Relaxed structures: Pm-3m MgAg(110) on P-6m2 GaSe(0001)

4 cells of MgAg(110) on 5 of GaSe(0001), with [001] along [1-100]; the film is strained by +1.1% and −0.9% in the plane and +0.4% along its normal. The learned potential PET-MAD placed the film on the substrate, for up to three pairs of terminations. DFT then relaxed up to 6 Å on each side of the interface, with the rest of the substrate held and the rest of the film rigid, and the same atoms of each slab alone.

The interface (20 Ag, 40 Ga, 20 Mg and 40 Se atoms), relaxed in r2SCAN+rVV10:
120
Lattice="0 6.5122 0 -9.3995 -3.2561 0 0 0 56" pbc="T T F"
Se -7.521 0.003 7.498
Se -3.761 0.003 7.498
Se -0.001 0.003 7.498
Se -5.641 3.259 7.498
Se -1.881 3.259 7.498
Ga -5.642 -1.083 8.659
Ga -7.522 2.173 8.659
Ga -3.762 2.173 8.659
Ga -0.002 2.173 8.659
Ga -1.882 5.429 8.659
Ga -9.398 -1.086 11.1
Ga -5.639 -1.086 11.1
Ga -7.519 2.171 11.1
Ga -3.759 2.171 11.1
Ga -1.879 5.427 11.1
Se -7.52 0 12.261
Se -3.76 0 12.261
Se 0 0 12.261
Se -5.64 3.256 12.261
Se -1.88 3.256 12.261
Se -7.52 -2.171 15.528
Se -5.64 1.085 15.528
Se -1.88 1.085 15.528
Se -3.76 4.341 15.528
Se 0 4.341 15.528
Ga -7.52 0 16.686
Ga -3.76 0 16.686
Ga 0 0 16.686
Ga -5.64 3.256 16.686
Ga -1.88 3.256 16.686
Ga -7.52 0 19.118
Ga -3.76 0 19.118
Ga 0 0 19.118
Ga -5.64 3.256 19.118
Ga -1.88 3.256 19.118
Se -7.52 -2.171 20.276
Se -5.64 1.085 20.276
Se -1.88 1.085 20.276
Se -3.76 4.341 20.276
Se 0 4.341 20.276
Se -7.52 0 23.543
Se -3.76 0 23.543
Se 0 0 23.543
Se -5.64 3.256 23.543
Se -1.88 3.256 23.543
Ga -5.64 -1.085 24.7
Ga -7.52 2.171 24.7
Ga -3.76 2.171 24.7
Ga 0 2.171 24.7
Ga -1.88 5.427 24.7
Ga -5.64 -1.085 27.132
Ga -7.52 2.171 27.132
Ga -3.76 2.171 27.132
Ga 0 2.171 27.132
Ga -1.88 5.427 27.132
Se -7.52 0 28.289
Se -3.76 0 28.289
Se 0 0 28.289
Se -5.64 3.256 28.289
Se -1.88 3.256 28.289
Se -7.52 -2.171 31.556
Se -5.64 1.085 31.556
Se -1.88 1.085 31.556
Se -3.76 4.341 31.556
Se 0 4.341 31.556
Ga -9.398 -3.254 32.723
Ga -7.523 0 32.7
Ga -3.766 0.002 32.718
Ga -5.635 3.257 32.711
Ga -1.88 3.256 32.697
Ga -7.529 0.029 35.123
Ga -5.625 3.271 35.145
Ga -1.879 3.289 35.117
Ga -3.782 0.003 35.161
Ga -9.396 3.25 35.172
Se -7.497 -2.137 36.32
Se -5.672 1.107 36.342
Se -1.893 1.119 36.307
Se -3.738 4.349 36.348
Se -0.005 4.332 36.345
Mg -6.878 -1.787 39.144
Mg -2.142 1.466 39.137
Mg -6.827 1.483 39.177
Mg -2.173 4.744 39.211
Ag -9.207 -0.123 39.318
Ag -4.497 3.109 39.346
Ag -4.511 -0.154 39.36
Ag -9.203 3.082 39.37
Ag -6.852 -0.146 41.502
Ag -2.148 -0.127 41.527
Ag -6.862 3.121 41.519
Ag -2.161 3.102 41.507
Mg -9.203 -1.759 41.567
Mg -9.206 1.476 41.602
Mg -4.509 1.488 41.584
Mg -4.504 4.739 41.594
Mg -6.857 -1.771 43.901
Ag -9.207 -0.143 43.901
Ag -4.507 -0.143 43.901
Mg -6.857 1.485 43.901
Mg -2.157 1.485 43.901
Ag -9.207 3.113 43.901
Ag -4.507 3.113 43.901
Mg -2.157 4.741 43.901
Mg -9.207 -1.772 46.176
Ag -6.857 -0.143 46.248
Ag -2.157 -0.143 46.248
Mg -9.207 1.484 46.176
Mg -4.507 1.484 46.176
Ag -6.857 3.113 46.248
Ag -2.157 3.113 46.248
Mg -4.507 4.74 46.176
Ag -9.212 -0.143 48.407
Ag -4.513 -0.143 48.407
Ag -9.212 3.113 48.407
Ag -4.513 3.113 48.407
Mg -6.863 -1.772 48.605
Mg -6.863 1.484 48.605
Mg -2.163 1.484 48.605
Mg -2.163 4.74 48.605

The strained slab of Pm-3m MgAg(110) alone (20 Ag and 20 Mg atoms), relaxed in r2SCAN+rVV10:
40
Lattice="0 6.5122 0 -9.3995 -3.2561 0 0 0 23.04" pbc="T T F"
Mg -6.864 -1.729 6.751
Mg -6.867 1.527 6.752
Mg -2.167 1.528 6.75
Mg -2.166 4.784 6.751
Ag -9.216 -0.104 6.959
Ag -4.516 -0.099 6.958
Ag -9.216 3.159 6.959
Ag -4.516 3.155 6.957
Ag -6.86 -0.1 9.142
Ag -2.161 -0.1 9.141
Ag -6.861 3.155 9.143
Ag -2.16 3.156 9.143
Mg -9.21 -1.729 9.201
Mg -9.211 1.527 9.199
Mg -4.511 1.528 9.2
Mg -4.511 4.784 9.198
Mg -6.86 -1.728 11.523
Ag -9.209 -0.1 11.523
Ag -4.51 -0.1 11.523
Mg -6.86 1.528 11.523
Mg -2.16 1.528 11.523
Ag -9.209 3.156 11.523
Ag -4.51 3.156 11.523
Mg -2.16 4.784 11.523
Mg -9.21 -1.729 13.798
Mg -9.21 1.527 13.798
Mg -4.51 1.527 13.798
Mg -4.51 4.783 13.798
Ag -6.859 -0.1 13.87
Ag -2.16 -0.1 13.87
Ag -6.859 3.156 13.87
Ag -2.16 3.156 13.87
Ag -9.215 -0.1 16.029
Ag -4.515 -0.1 16.029
Ag -9.215 3.156 16.029
Ag -4.515 3.156 16.029
Mg -6.865 -1.729 16.227
Mg -6.865 1.527 16.227
Mg -2.165 1.527 16.227
Mg -2.165 4.783 16.227

The interface (20 Ag, 40 Ga, 20 Mg and 40 Se atoms), relaxed in r2SCAN+rVV10:
120
Lattice="0 6.5122 0 -9.3995 -3.2561 0 0 0 56" pbc="T T F"
Se -7.521 -2.167 7.492
Se -5.641 1.089 7.492
Se -1.881 1.089 7.492
Se -3.761 4.345 7.492
Se -0.001 4.345 7.492
Ga -7.522 0.003 8.654
Ga -3.762 0.003 8.654
Ga -0.002 0.003 8.654
Ga -5.642 3.259 8.654
Ga -1.882 3.259 8.654
Ga -9.399 -3.256 11.095
Ga -7.519 0 11.095
Ga -3.759 0 11.095
Ga -5.639 3.256 11.095
Ga -1.879 3.256 11.095
Se -7.52 -2.171 12.255
Se -5.64 1.085 12.255
Se -1.88 1.085 12.255
Se -3.76 4.341 12.255
Se 0 4.341 12.255
Se -7.52 0 15.522
Se -3.76 0 15.522
Se 0 0 15.522
Se -5.64 3.256 15.522
Se -1.88 3.256 15.522
Ga -5.64 -1.085 16.68
Ga -7.52 2.171 16.68
Ga -3.76 2.171 16.68
Ga 0 2.171 16.68
Ga -1.88 5.427 16.68
Ga -5.64 -1.085 19.111
Ga -7.52 2.171 19.111
Ga -3.76 2.171 19.111
Ga 0 2.171 19.111
Ga -1.88 5.427 19.111
Se -7.52 0 20.268
Se -3.76 0 20.268
Se 0 0 20.268
Se -5.64 3.256 20.268
Se -1.88 3.256 20.268
Se -7.52 -2.171 23.535
Se -5.64 1.085 23.535
Se -1.88 1.085 23.535
Se -3.76 4.341 23.535
Se 0 4.341 23.535
Ga -7.52 0 24.693
Ga -3.76 0 24.693
Ga 0 0 24.693
Ga -5.64 3.256 24.693
Ga -1.88 3.256 24.693
Ga -7.52 0 27.125
Ga -3.76 0 27.125
Ga 0 0 27.125
Ga -5.64 3.256 27.125
Ga -1.88 3.256 27.125
Se -7.52 -2.171 28.283
Se -5.64 1.085 28.283
Se -1.88 1.085 28.283
Se -3.76 4.341 28.283
Se 0 4.341 28.283
Se -7.52 0 31.55
Se -3.76 0 31.55
Se 0 0 31.55
Se -5.64 3.256 31.55
Se -1.88 3.256 31.55
Ga -9.396 -1.086 32.699
Ga -5.64 -1.087 32.691
Ga -7.525 2.173 32.71
Ga -3.756 2.173 32.71
Ga -1.885 5.426 32.698
Ga -9.388 -1.072 35.127
Ga -5.64 -1.056 35.111
Ga -1.893 5.441 35.125
Ga -7.535 2.157 35.151
Ga -3.749 2.157 35.152
Se -7.506 -0.004 36.338
Se -3.772 -0.005 36.337
Se -0.026 0.015 36.32
Se -5.641 3.275 36.289
Se -1.855 3.272 36.319
Mg -0.931 0.107 39.15
Mg -5.66 3.357 39.129
Mg -0.993 3.36 39.147
Mg -5.664 0.11 39.217
Ag -3.316 5.007 39.348
Ag -8.007 -1.509 39.351
Ag -8.015 1.716 39.36
Ag -3.31 1.712 39.361
Ag -5.661 -1.536 41.512
Ag -0.961 1.737 41.507
Ag -5.657 1.752 41.519
Ag -0.959 4.992 41.499
Mg -8.009 0.105 41.599
Mg -3.309 0.104 41.6
Mg -8.013 3.365 41.577
Mg -3.306 3.366 41.575
Ag -8.011 -1.521 43.894
Mg -5.661 0.107 43.894
Mg -0.961 0.107 43.894
Ag -8.011 1.735 43.894
Ag -3.311 1.735 43.894
Mg -5.661 3.363 43.894
Mg -0.961 3.363 43.894
Ag -3.311 4.991 43.894
Ag -5.661 -1.521 46.241
Mg -8.011 0.106 46.169
Mg -3.311 0.106 46.169
Ag -5.661 1.736 46.241
Ag -0.961 1.736 46.241
Mg -8.011 3.363 46.169
Mg -3.311 3.363 46.169
Ag -0.961 4.992 46.241
Ag -8.016 -1.521 48.4
Ag -8.016 1.735 48.4
Ag -3.317 1.735 48.4
Ag -3.317 4.991 48.4
Mg -5.667 0.106 48.597
Mg -0.967 0.106 48.597
Mg -5.667 3.362 48.597
Mg -0.967 3.363 48.597
